Relaxed structures from a DFT study of interstitial H near the interface of amorphous Al2O3 on amorphous InGaZnO4

They can include metastable forms and reference structures, such as a clean host or a free molecule. Learned potentials proposed many of the starting structures, and made any amorphous part.

A periodic cell (Al52Ga20HIn20O158Zn20, charge -1), relaxed in r2SCAN:
271
Lattice="11 0 0 0 11 0 0 0 25.6374" pbc="T T T"
O 7.583 9.485 0.247
O 0.28 9.911 0.245
Ga 8.283 3.738 0.307
In 2.569 3.943 0.503
Zn 6.872 0.242 0.619
Zn 3.606 0.518 0.701
O 5.718 7.179 0.664
Ga 5.694 5.293 1.096
O 8.97 5.316 1.069
In 3.585 7.513 1.089
O 1.388 7.704 1.128
In 9.417 9.085 1.1
O 5.869 3.229 1.179
In 10.95 6.13 1.166
O 3.837 5.389 1.319
O 3.087 2.202 1.622
O 9.055 2.647 1.599
Zn 10.959 2.868 1.648
O 3.359 9.751 1.563
O 0.414 0.954 1.743
Zn 1.49 9.633 1.833
O 5.638 0.309 2.163
O 0.91 4.442 2.187
O 9.683 7.5 2.546
Ga 5.809 2.079 2.561
O 8.86 10.507 2.61
O 6.41 5.552 2.88
Zn 8.456 5.77 2.932
Ga 10.436 0.287 3.139
O 4.373 7.703 3.1
Ga 2.887 1.998 3.417
In 4.393 9.889 3.421
Zn 8.838 2.819 3.517
O 0.464 9.695 3.507
O 1.132 6.689 3.697
O 7.157 1.952 3.815
O 4.628 2.664 3.889
Zn 5.029 4.683 4.023
Ga 1.351 4.832 3.967
Ga 10.804 7.935 3.965
O 2.969 0.313 4.086
O 9.289 4.522 4.239
Zn 2.949 7.099 4.293
In 6.109 7.354 4.304
O 1.677 2.953 4.364
O 6.184 9.435 4.367
In 7.625 10.924 4.391
O 10.076 1.483 4.459
O 3.222 5.156 4.559
O 7.979 6.923 5.05
Zn 1.699 10.147 5.004
O 3.07 8.813 5.147
Ga 5.732 2.354 5.51
O 6.208 4.156 5.537
Zn 0.086 2.774 5.632
O 0.802 4.802 5.849
O 10.732 8.061 5.761
O 8.93 10.14 5.822
In 8.262 4.986 5.964
O 6.672 0.901 6.067
O 5.123 6.775 6.112
In 2.761 3.943 6.312
O 4.127 2.236 6.548
Zn 0.327 6.442 6.701
In 8.76 8.208 6.69
O 1 10.663 6.742
In 3.979 8.257 6.953
In 9.944 0.397 7.12
Zn 2.756 0.835 7.106
O 9.704 2.524 7.113
O 1.468 2.447 7.153
Zn 5.632 5.356 7.42
O 9.456 6.225 7.373
O 4.208 10.349 7.372
O 1.848 7.532 7.567
O 7.423 4.449 7.818
O 6.993 8.758 7.763
Ga 0.918 9.129 7.802
In 6.393 10.802 7.788
O 3.955 4.454 7.947
O 10.189 8.922 8.423
O 8.367 0.362 8.536
Ga 4.363 2.683 8.498
O 6.026 1.869 8.644
In 8.03 2.564 8.562
In 0.234 3.047 8.763
Zn 8.57 5.531 9.025
O 3.293 1.136 9.112
O 4.199 8.262 9.07
O 10.877 0.978 9.253
O 5.887 6.053 9.336
O 1.955 9.677 9.321
Ga 3.869 10.157 9.279
O 9.463 3.843 9.632
Zn 2.256 7.532 9.565
In 6.296 8.121 9.634
O 5.664 10.37 9.9
Zn 1.568 0.462 9.983
O 1.657 3.844 10.013
Ga 10.003 7.966 10.038
O 8.319 7.141 10.124
O 4.518 3.366 10.329
Ga 4.679 5.225 10.43
O 0.469 6.929 10.351
In 9.335 0.26 10.519
Zn 5.972 1.382 10.575
O 7.904 1.81 10.708
O 3.164 6.365 10.792
Ga 2.875 2.912 11.142
O 9.735 9.361 11.268
O 2.065 1.339 11.588
In 1.275 5.335 11.596
In 9.105 3.167 11.735
O 3.45 9.349 11.784
Zn 7.4 6.508 11.863
O 5.965 8.316 11.947
Ga 4.217 7.452 12.013
O 5.332 5.843 12.102
O 5.197 1.225 12.282
O 10.864 3.91 12.316
O 10.12 1.03 12.401
O 8.05 4.844 12.356
Zn 5.071 10.311 12.362
O 2.877 4.118 12.486
Ga 0.879 1.273 12.971
Ga 9.817 8.886 13.062
O 8.31 7.751 13.264
O 0.591 8.298 13.336
Ga 2.335 9.187 13.284
Zn 4.38 4.658 13.486
O 3.238 7.435 13.539
H 7.289 0.597 13.744
Ga 6.26 1.875 13.68
O 8.26 2.621 13.739
O 0.944 5.621 13.703
O 5.97 3.679 13.942
Ga 6.665 8.314 13.863
O 1.482 10.783 13.873
Al 7.71 4.307 14
Al 0.065 4.16 14.102
O 5.963 9.95 14.136
O 0.834 2.542 14.259
O 9.509 9.943 14.526
Al 0.791 7.056 14.606
In 9.189 1.023 14.708
O 9.46 4.537 14.925
O 7.283 5.662 15.076
O 3.056 9.278 15.124
O 4.079 5.674 15.301
O 5.656 7.59 15.327
O 5.365 1.438 15.391
Al 3.643 7.552 15.35
O 10.283 7.264 15.475
Al 1.857 10.453 15.623
Al 6.153 10.882 15.641
O 3.036 3.374 15.786
Al 8.826 6.278 15.789
O 1.994 6.836 15.838
Al 1.323 2.536 16.02
Al 5.72 5.76 15.954
Al 9.791 8.938 15.99
O 0.68 4.284 16.086
Al 2.447 5.054 16.055
O 7.814 0.244 16.238
O 2.119 1.005 16.303
O 10.381 1.99 16.273
O 8.207 8.11 16.285
Al 4.582 2.735 16.367
O 0.398 9.681 16.381
Al 9.737 3.652 16.672
O 5.67 4.114 16.795
O 5.557 9.739 16.849
Al 6.57 8.197 16.973
O 8.011 2.864 17.195
O 8.861 5.215 17.262
O 3.928 7.687 17.305
O 6.507 6.386 17.505
Al 7.21 4.388 17.643
Al 7.878 1.189 17.736
O 2.695 10.192 17.719
O 2.516 5.207 17.844
Al 4.165 9.332 17.835
O 4.234 1.929 17.902
Al 2.579 1.069 18.131
O 1.46 2.584 18.057
Al 0.938 9.602 18.093
Al 2.686 6.891 18.301
O 10.266 3.528 18.49
O 6.475 0.592 18.646
Al 1.131 4.332 18.611
O 1.336 7.968 18.57
O 10.161 9.114 18.615
O 9.305 0.865 18.744
O 6.818 8.542 18.74
Al 10.86 1.838 18.754
O 0.825 0.229 18.859
O 0.087 5.765 18.879
Al 9.42 5.071 19.231
Al 7.195 6.815 19.192
Al 10.664 7.458 19.302
Al 5.083 1.545 19.448
O 7.447 4.738 19.372
O 8.924 6.844 19.435
O 4.551 9.366 19.622
Al 9.461 10.35 19.666
Al 6.378 10.011 19.774
O 3.288 0.922 19.892
O 3.433 6.767 19.923
O 1.861 4.259 20.328
O 5.949 2.825 20.445
O 5.935 6.418 20.389
O 0.427 1.937 20.504
O 7.974 10.253 20.527
Al 0.973 0.207 20.743
Al 4.825 7.791 20.734
Al 6.137 4.644 20.792
O 5.532 0.38 20.864
O 2.062 9.762 20.855
Al 3.745 10.504 20.927
O 9.782 4.695 20.954
Al 2.938 5.498 21.033
O 0.108 7.481 21.022
O 10.426 10.406 21.104
Al 1.313 3.03 21.49
O 6.186 8.812 21.46
O 4.357 4.597 21.627
Al 6.574 1.681 21.8
Al 0.056 5.787 21.828
Al 1.664 8.175 21.78
O 3.608 8.234 22.017
Al 7.584 9.635 22.131
O 8.252 2.345 22.235
O 1.828 6.283 22.16
O 7.182 4.866 22.305
Al 8.857 4.194 22.387
O 2.697 2.464 22.508
O 1.009 0.464 22.558
O 0.462 4 22.656
O 3.855 10.928 22.745
Al 4.136 3.403 22.917
Al 10.601 10.248 22.886
O 6.971 0.118 23
O 9.047 9.085 22.992
O 5.613 2.45 23.108
O 9.78 5.948 23.098
Al 2.478 0.862 23.327
O 0.756 8.857 23.284
O 5.022 6.428 23.625
Al 4.144 7.897 23.642
Al 6.58 5.763 23.718
Al 5.336 10.814 23.712
Al 9.276 7.473 23.77
Al 8.694 1.718 23.856
O 9.99 0.531 24.189
O 9.309 3.536 24.19
O 7.578 7.17 24.201
Al 0.092 3.932 24.34
O 5.362 9.12 24.26
O 4.056 3.501 24.685
O 2.825 8.037 24.767
O 2.167 0.538 24.99
Al 5.71 2.666 25.003
Al 1.042 8.389 25.019
O 6.691 4.602 25.092
O 5.175 0.835 25.155
O 7.491 1.951 25.162
O 0.993 5.144 25.223
O 10.255 7.672 25.242
Al 6.566 8.225 25.216
O 0.572 2.57 25.349
Al 0.456 0.74 25.513

A periodic cell (Al52Ga20HIn20O158Zn20, charge -1), relaxed in r2SCAN:
271
Lattice="11 0 0 0 11 0 0 0 25.6374" pbc="T T T"
O 7.587 9.457 0.245
Ga 8.291 3.723 0.312
O 0.285 9.899 0.254
In 2.572 3.932 0.486
Zn 6.893 0.219 0.645
Zn 3.576 0.515 0.688
O 5.718 7.162 0.656
Ga 5.699 5.278 1.082
O 8.967 5.307 1.074
In 10.95 6.119 1.147
In 3.589 7.496 1.089
O 1.395 7.692 1.125
In 9.423 9.074 1.093
O 5.87 3.213 1.181
O 3.842 5.369 1.309
O 3.086 2.191 1.624
O 9.07 2.646 1.621
Zn 10.973 2.871 1.648
O 3.361 9.765 1.573
O 0.4 0.952 1.759
Zn 1.489 9.614 1.844
O 0.924 4.452 2.169
O 5.746 0.275 2.261
O 9.677 7.493 2.542
Ga 5.827 2.077 2.572
O 8.846 10.526 2.574
O 6.415 5.535 2.869
Zn 8.463 5.757 2.943
O 4.353 7.686 3.092
Ga 10.419 0.278 3.155
Ga 2.874 2.002 3.422
In 4.35 9.871 3.449
Zn 8.866 2.813 3.539
O 0.449 9.688 3.506
O 1.131 6.7 3.694
O 7.178 1.991 3.827
O 4.625 2.652 3.886
Zn 5.028 4.667 4
Ga 1.365 4.85 3.953
Ga 10.787 7.929 3.968
O 2.942 0.321 4.102
O 1.653 2.973 4.343
O 9.328 4.514 4.253
Zn 2.946 7.097 4.308
In 6.092 7.32 4.302
In 7.513 10.903 4.289
O 6.12 9.39 4.409
O 10.103 1.434 4.543
O 3.23 5.153 4.553
Zn 1.67 10.149 5.021
O 7.962 6.894 5.059
O 3.045 8.82 5.142
Ga 5.712 2.372 5.527
O 6.2 4.172 5.537
Zn 0.103 2.881 5.638
O 8.845 10.102 5.705
O 10.699 8.069 5.759
O 0.831 4.86 5.853
O 6.619 0.88 6.022
In 8.294 4.968 5.983
O 5.077 6.793 6.103
In 2.769 3.996 6.346
O 4.111 2.283 6.559
Zn 0.317 6.483 6.734
In 8.738 8.216 6.691
O 0.923 10.703 6.726
In 9.862 0.508 6.822
In 3.952 8.277 6.965
Zn 2.729 0.882 7.097
O 9.688 2.631 7.069
O 1.46 2.5 7.161
O 4.184 10.371 7.344
Zn 5.64 5.371 7.375
O 9.445 6.229 7.4
O 1.815 7.604 7.585
O 7.415 4.448 7.815
O 7.018 8.777 7.824
Ga 0.858 9.203 7.843
In 6.397 10.815 7.769
O 3.969 4.488 7.982
O 8.417 0.412 8.392
Ga 4.357 2.71 8.532
O 10.144 8.893 8.453
O 6.021 1.899 8.642
In 8.034 2.578 8.561
In 0.209 3.08 8.781
Zn 8.524 5.535 9.048
O 3.294 1.161 9.088
O 4.206 8.305 9.088
Ga 3.864 10.195 9.246
O 10.91 1.044 9.283
O 5.902 6.099 9.257
O 1.942 9.726 9.321
Zn 2.238 7.564 9.569
O 9.428 3.847 9.679
In 6.315 8.131 9.697
O 5.657 10.421 9.875
Zn 1.594 0.522 9.995
O 1.648 3.927 9.986
Ga 9.967 7.947 10.067
O 8.305 7.088 10.24
Ga 4.679 5.29 10.343
In 9.364 0.236 10.407
O 4.483 3.425 10.369
O 0.455 6.942 10.371
Zn 5.987 1.356 10.573
O 7.911 1.738 10.649
O 3.169 6.388 10.765
Ga 2.822 3.024 11.176
O 9.782 9.396 11.245
O 2.105 1.399 11.596
In 1.147 5.343 11.597
In 9.084 3.036 11.792
O 3.365 9.369 11.79
O 5.409 5.953 11.999
Ga 4.202 7.525 11.95
O 5.875 8.501 11.971
Zn 7.521 6.35 12.069
O 5.116 1.26 12.259
O 10.968 3.635 12.265
O 10.073 1.015 12.416
Zn 4.984 10.353 12.363
O 2.76 4.224 12.544
O 8.105 4.648 12.565
Ga 0.86 1.252 12.922
Ga 9.795 9.008 13.062
O 8.284 7.889 13.183
Ga 2.252 9.108 13.274
Zn 4.29 4.923 13.401
O 0.504 8.282 13.415
O 3.221 7.365 13.474
O 7.767 2.175 13.631
O 0.505 5.623 13.63
Ga 5.898 2.093 13.671
Ga 6.66 8.492 13.791
O 1.471 10.751 13.82
O 5.791 3.889 13.985
Al 0.085 3.971 14.064
O 6.222 10.253 14.06
Al 7.694 4.092 14.245
O 0.875 2.388 14.326
O 9.525 10.075 14.534
Al 0.578 6.987 14.655
In 9.247 1.191 14.791
O 9.48 3.67 14.822
O 7.428 5.806 14.922
O 3.056 9.254 15.067
O 5.656 7.698 15.209
O 4.102 5.731 15.314
Al 3.617 7.539 15.296
O 5.315 1.522 15.376
O 10.142 7.292 15.619
Al 1.883 10.466 15.564
O 1.941 6.785 15.715
Al 6.154 10.994 15.665
O 3.048 3.401 15.789
H 7.365 3.591 15.758
Al 5.811 5.731 15.803
O 0.676 4.249 16.006
Al 9.804 9.055 15.988
Al 1.407 2.499 16.064
Al 2.444 5.06 16.055
Al 8.543 6.574 16.099
O 7.799 0.375 16.221
O 2.251 0.979 16.285
O 8.151 8.402 16.303
Al 4.576 2.815 16.425
O 0.444 9.701 16.359
O 10.541 1.856 16.528
Al 9.829 3.563 16.674
O 5.494 9.815 16.794
O 5.577 4.23 16.919
Al 6.492 8.303 16.904
O 8.927 5.123 17.122
O 6.738 6.493 17.259
O 3.952 7.677 17.283
Al 7.275 4.2 17.476
O 8.167 2.732 17.564
O 2.729 10.167 17.731
Al 7.907 1.074 17.848
O 2.498 5.211 17.83
O 4.304 1.915 17.915
Al 4.184 9.319 17.862
O 1.562 2.573 18.042
Al 2.638 1.038 18.135
Al 0.986 9.587 18.069
Al 2.732 6.871 18.318
O 10.377 3.531 18.491
O 1.378 7.945 18.541
Al 10.878 1.769 18.608
Al 1.156 4.293 18.646
O 10.211 9.086 18.585
O 6.473 0.477 18.681
O 6.714 8.506 18.702
O 0.883 0.206 18.834
O 9.351 0.732 18.784
O 0.121 5.746 18.899
Al 7.191 6.761 19.078
O 7.428 4.783 19.222
Al 9.431 5.044 19.16
O 8.937 6.84 19.259
Al 10.699 7.434 19.253
Al 5.12 1.505 19.467
O 4.542 9.34 19.655
Al 9.486 10.246 19.692
Al 6.373 9.947 19.814
O 3.344 0.898 19.893
O 3.45 6.732 19.935
O 1.882 4.226 20.342
O 5.949 6.399 20.32
O 0.438 1.912 20.44
O 6.005 2.797 20.437
O 7.99 10.128 20.531
Al 0.964 0.2 20.719
Al 6.173 4.627 20.721
Al 4.835 7.754 20.74
O 5.565 0.354 20.904
O 9.733 4.721 20.91
O 2.062 9.759 20.864
Al 3.748 10.481 20.947
Al 2.946 5.466 21.047
O 0.092 7.485 20.994
O 10.445 10.361 21.116
Al 1.293 2.985 21.473
O 6.181 8.771 21.489
O 4.38 4.571 21.614
Al 6.598 1.663 21.81
Al 0.032 5.782 21.776
Al 1.655 8.165 21.771
O 3.6 8.209 22.015
O 1.802 6.26 22.138
O 8.271 2.324 22.245
Al 7.586 9.594 22.159
O 7.191 4.846 22.268
Al 8.876 4.176 22.37
O 1 0.478 22.544
O 2.689 2.462 22.511
O 0.39 3.947 22.617
O 3.855 10.918 22.763
Al 4.15 3.378 22.904
Al 10.613 10.237 22.893
O 6.996 0.092 23.021
O 9.059 9.064 23.012
O 5.618 2.408 23.116
O 9.787 5.931 23.081
Al 2.469 0.857 23.321
O 0.769 8.848 23.285
O 5.032 6.42 23.605
Al 4.152 7.89 23.637
Al 6.585 5.736 23.689
Al 5.347 10.812 23.724
Al 9.284 7.447 23.772
Al 8.699 1.702 23.869
O 9.998 0.516 24.203
O 9.303 3.525 24.206
O 7.583 7.142 24.192
Al 0.089 3.915 24.322
O 5.37 9.109 24.258
O 4.064 3.478 24.677
O 2.837 8.027 24.77
O 2.151 0.526 24.982
Al 5.718 2.648 25.011
Al 1.053 8.379 25.019
O 6.69 4.579 25.078
O 5.186 0.811 25.193
O 7.5 1.932 25.179
O 0.996 5.129 25.195
O 10.268 7.653 25.239
Al 6.571 8.201 25.207
O 0.574 2.563 25.35
Al 0.446 0.731 25.523

A periodic cell (Al52Ga20HIn20O158Zn20, charge -1), relaxed in r2SCAN:
271
Lattice="11 0 0 0 11 0 0 0 25.6374" pbc="T T T"
O 7.586 9.473 0.218
O 0.291 9.905 0.243
Ga 8.326 3.76 0.334
In 2.59 3.96 0.506
Zn 6.944 0.234 0.682
Zn 3.54 0.539 0.688
O 5.751 7.207 0.736
In 9.421 9.081 1.05
Ga 5.716 5.309 1.091
O 8.995 5.332 1.126
In 3.598 7.517 1.1
O 1.397 7.71 1.145
O 5.852 3.211 1.192
In 10.963 6.137 1.159
O 3.861 5.393 1.338
O 3.078 2.201 1.649
O 9.111 2.666 1.621
Zn 0.018 2.885 1.631
O 3.355 9.809 1.608
O 0.419 0.959 1.732
Zn 1.477 9.631 1.841
O 0.95 4.475 2.18
O 5.842 0.275 2.366
O 9.657 7.549 2.548
O 8.813 10.587 2.473
Ga 5.831 2.106 2.591
O 6.421 5.544 2.885
Zn 8.472 5.822 2.977
Ga 10.384 0.301 3.088
O 4.313 7.701 3.11
Ga 2.862 2.033 3.447
Zn 8.883 2.883 3.522
O 0.421 9.732 3.501
In 4.297 9.883 3.497
O 1.079 6.728 3.72
O 7.196 2.082 3.83
O 4.619 2.682 3.897
Zn 5.012 4.691 3.987
Ga 1.359 4.884 3.97
Ga 10.754 7.986 3.977
In 7.403 10.917 4.145
O 2.929 0.368 4.159
O 9.379 4.557 4.275
Zn 2.897 7.127 4.304
In 6.058 7.321 4.297
O 1.647 3.018 4.366
O 10.13 1.468 4.486
O 6.051 9.385 4.469
O 3.227 5.192 4.564
O 7.949 6.903 5.025
Zn 1.62 10.202 5.033
O 2.98 8.851 5.137
Ga 5.724 2.427 5.521
O 6.198 4.228 5.542
O 8.787 10.081 5.508
Zn 0.125 2.98 5.658
O 10.672 8.141 5.777
O 6.589 0.891 5.943
O 0.866 4.929 5.897
In 8.304 4.994 5.984
O 5.066 6.84 6.124
In 2.8 4.064 6.383
In 9.786 0.574 6.507
O 4.143 2.344 6.586
In 8.689 8.258 6.624
Zn 0.311 6.555 6.744
O 0.845 10.775 6.719
In 3.91 8.326 6.944
O 9.702 2.667 7
Zn 2.736 0.954 7.099
O 1.488 2.546 7.168
O 4.153 10.431 7.305
Zn 5.663 5.423 7.383
O 9.432 6.314 7.396
O 1.768 7.709 7.599
In 6.369 10.854 7.692
O 7.436 4.474 7.816
O 7.04 8.836 7.811
Ga 0.822 9.314 7.878
O 4.008 4.537 8.012
O 8.447 0.444 8.164
In 8.097 2.591 8.519
Ga 4.418 2.749 8.55
O 6.086 1.92 8.635
O 10.12 9.062 8.584
In 0.276 3.085 8.809
Zn 8.558 5.549 9.043
O 3.327 1.208 9.111
O 4.206 8.374 9.055
Ga 3.882 10.27 9.212
O 5.926 6.153 9.262
O 1.958 9.797 9.329
O 10.958 1.134 9.489
O 9.471 3.842 9.625
Zn 2.272 7.655 9.571
In 6.313 8.183 9.679
O 5.695 10.457 9.813
O 1.761 3.925 9.969
In 9.361 10.989 10.03
Zn 1.643 0.539 10.114
Ga 10.004 7.942 10.115
O 8.336 7.112 10.213
O 0.508 6.967 10.344
O 4.572 3.45 10.368
Ga 4.717 5.318 10.353
Zn 6.11 1.341 10.572
O 8.068 1.571 10.584
O 3.216 6.451 10.748
Ga 2.913 3.018 11.183
O 9.809 9.411 11.286
In 1.28 5.385 11.555
O 2.199 1.413 11.686
In 9.227 2.904 11.72
O 3.368 9.408 11.836
O 5.889 8.543 11.904
O 5.453 5.987 12.005
Zn 7.547 6.329 11.976
Ga 4.228 7.565 11.964
O 5.21 1.3 12.249
O 0.034 3.723 12.16
O 8.112 4.566 12.315
Zn 4.978 10.398 12.373
O 2.896 4.272 12.496
O 10.15 1.123 12.719
Ga 0.971 1.292 13.045
O 8.293 7.825 13.15
Ga 9.807 8.971 13.094
Ga 2.282 9.136 13.346
Zn 4.376 4.961 13.425
O 0.539 8.301 13.448
O 3.273 7.382 13.495
O 0.686 5.663 13.598
Ga 5.923 2.114 13.714
O 7.792 2.238 13.716
Ga 6.676 8.479 13.733
Al 0.161 4.036 13.937
O 1.53 10.785 13.93
O 5.909 3.919 13.993
Al 7.809 4.123 14.009
O 6.247 10.249 13.995
O 1.136 2.598 14.277
O 9.492 9.977 14.577
In 9.282 1.106 14.741
O 9.543 3.923 14.657
Al 0.633 6.987 14.681
O 7.493 5.649 14.935
O 5.706 7.652 15.128
O 3.096 9.254 15.116
O 4.153 5.704 15.343
Al 3.687 7.533 15.314
O 5.276 1.48 15.382
O 10.159 7.233 15.617
Al 6.143 10.948 15.61
O 2 6.786 15.742
Al 1.932 10.461 15.678
Al 5.881 5.607 15.787
O 3.096 3.39 15.949
Al 9.822 8.985 16.036
Al 1.4 2.536 16.069
O 0.699 4.299 16.081
Al 2.496 5.062 16.082
Al 8.539 6.526 16.111
O 7.771 0.398 16.152
O 10.526 1.924 16.29
O 8.158 8.343 16.332
O 2.215 1.01 16.386
H 8.192 3.015 16.38
O 0.465 9.65 16.369
Al 4.601 2.716 16.548
Al 9.885 3.669 16.495
O 5.789 4.072 16.743
O 5.476 9.746 16.687
Al 6.469 8.241 16.887
O 8.899 5.114 17.134
O 6.689 6.46 17.214
O 3.993 7.705 17.292
Al 7.367 3.922 17.609
Al 7.793 0.914 17.821
O 2.713 10.158 17.777
O 2.618 5.231 17.858
Al 4.221 9.361 17.866
O 4.263 1.833 18.091
O 1.406 2.625 18.096
Al 0.958 9.548 18.095
Al 2.536 1.048 18.257
O 6.962 2.364 18.253
Al 2.783 6.906 18.321
O 9.888 3.341 18.378
O 1.344 7.869 18.5
O 6.458 0.078 18.59
O 10.191 9.027 18.564
O 9.277 0.689 18.689
Al 10.75 1.802 18.698
Al 1.343 4.324 18.688
O 6.653 8.401 18.703
O 0.764 0.207 18.767
O 0.115 5.576 18.872
Al 7.177 6.68 19.038
Al 9.399 4.959 19.146
O 7.423 4.771 19.239
O 8.945 6.777 19.218
Al 10.689 7.339 19.216
Al 5.65 1.628 19.264
O 4.503 9.34 19.675
Al 9.495 10.228 19.665
Al 6.362 9.821 19.836
O 3.441 6.719 19.951
O 2.801 0.884 20.106
O 5.955 6.389 20.35
O 1.96 4.189 20.38
O 0.307 1.941 20.453
O 8.001 10.088 20.526
Al 1.077 0.218 20.65
O 6.036 2.865 20.596
Al 4.812 7.743 20.746
O 5.489 0.472 20.767
Al 6.19 4.651 20.803
O 9.719 4.692 20.91
O 2.06 9.643 20.861
Al 3.716 10.568 20.891
O 0.094 7.407 20.951
Al 2.964 5.474 21.111
O 10.494 10.376 21.058
Al 1.294 2.928 21.473
O 6.158 8.789 21.484
O 4.398 4.625 21.718
Al 0.019 5.742 21.776
Al 1.652 8.115 21.763
Al 6.551 1.671 21.873
O 3.603 8.077 22.057
O 1.773 6.222 22.17
Al 7.585 9.597 22.156
O 8.257 2.324 22.304
O 7.215 4.867 22.33
Al 8.881 4.156 22.382
O 1.028 0.482 22.505
O 2.687 2.488 22.572
O 0.377 3.918 22.607
O 3.875 10.907 22.739
Al 10.648 10.251 22.827
O 6.92 0.08 22.972
Al 4.15 3.392 22.958
O 9.069 9.083 22.997
O 9.796 5.926 23.09
O 5.601 2.4 23.198
Al 2.489 0.851 23.297
O 0.757 8.829 23.272
Al 6.624 5.743 23.749
Al 4.153 7.857 23.674
O 5.063 6.41 23.772
Al 9.308 7.462 23.754
Al 5.324 10.79 23.755
Al 8.74 1.737 23.912
O 10.027 0.532 24.189
O 9.327 3.538 24.247
O 7.611 7.166 24.209
Al 0.12 3.925 24.317
O 5.357 9.095 24.277
O 4.079 3.49 24.733
O 2.835 8.042 24.797
O 2.161 0.511 24.958
Al 1.052 8.388 25.012
Al 5.714 2.615 25.055
O 6.744 4.612 25.149
O 5.192 0.779 25.247
O 7.513 1.921 25.206
O 1.011 5.141 25.206
O 10.28 7.653 25.237
Al 6.569 8.201 25.217
O 0.609 2.571 25.343
Al 0.458 0.736 25.493
